Relaxed surfaces of TaTi2O6 (P42/mnm)

Miller indices refer to the conventional cell with roughly a = 4.7 Å, c = 9.1 Å. A slab's termination, or an adsorbate's site, needn't be the most stable one. Unless it was free, the lattice is the bulk crystal's, which may come from another functional.

A (110) slab (48 O, 8 Ta and 16 Ti atoms, net moment 8 μB), relaxed in r2SCAN:
72
Lattice="6.6353 0 0 0 8.9802 0 0 0 27.5214" pbc="T T F"
O 0 0 7.44
O 0 2.966 7.422
O 0 6.015 7.422
Ti 0 1.465 8.509
Ta 0 4.49 8.531
Ti 0 7.515 8.509
O 2.053 1.471 8.608
O 4.582 1.471 8.608
O 2.034 4.49 8.591
O 4.601 4.49 8.591
O 2.053 7.509 8.608
O 4.582 7.509 8.608
Ta 3.318 0 8.953
Ti 3.318 3.048 9.007
Ti 3.318 5.933 9.007
O 0 0 9.981
O 0 3.024 9.998
O 0 5.956 9.998
O 3.318 0 10.794
O 3.318 3.012 10.827
O 3.318 5.968 10.827
Ta 0 0 11.929
Ti 0 3.041 11.881
Ti 0 5.939 11.881
O 1.328 1.475 12.032
O 5.308 1.475 12.032
O 1.328 7.505 12.032
O 5.308 7.505 12.032
O 1.351 4.49 12.067
O 5.285 4.49 12.067
Ti 3.318 1.44 12.226
Ti 3.318 7.541 12.226
Ta 3.318 4.49 12.3
O 3.318 0 13.533
O 3.318 2.996 13.487
O 3.318 5.984 13.487
O 0 0 13.989
O 0 2.996 14.035
O 0 5.984 14.035
Ta 0 4.49 15.222
Ti 0 1.44 15.295
Ti 0 7.541 15.295
O 1.99 1.475 15.49
O 4.645 1.475 15.49
O 1.967 4.49 15.454
O 4.668 4.49 15.454
O 1.99 7.505 15.49
O 4.645 7.505 15.49
Ta 3.318 0 15.592
Ti 3.318 3.041 15.64
Ti 3.318 5.939 15.64
O 0 0 16.727
O 0 3.012 16.694
O 0 5.968 16.694
O 3.318 0 17.54
O 3.318 3.024 17.523
O 3.318 5.956 17.523
Ti 0 3.048 18.514
Ti 0 5.933 18.514
Ta 0 0 18.568
O 1.264 1.471 18.913
O 5.371 1.471 18.913
O 1.283 4.49 18.93
O 5.352 4.49 18.93
O 1.264 7.509 18.913
O 5.371 7.509 18.913
Ti 3.318 1.465 19.012
Ta 3.318 4.49 18.991
Ti 3.318 7.515 19.012
O 3.318 0 20.081
O 3.318 2.966 20.099
O 3.318 6.015 20.099
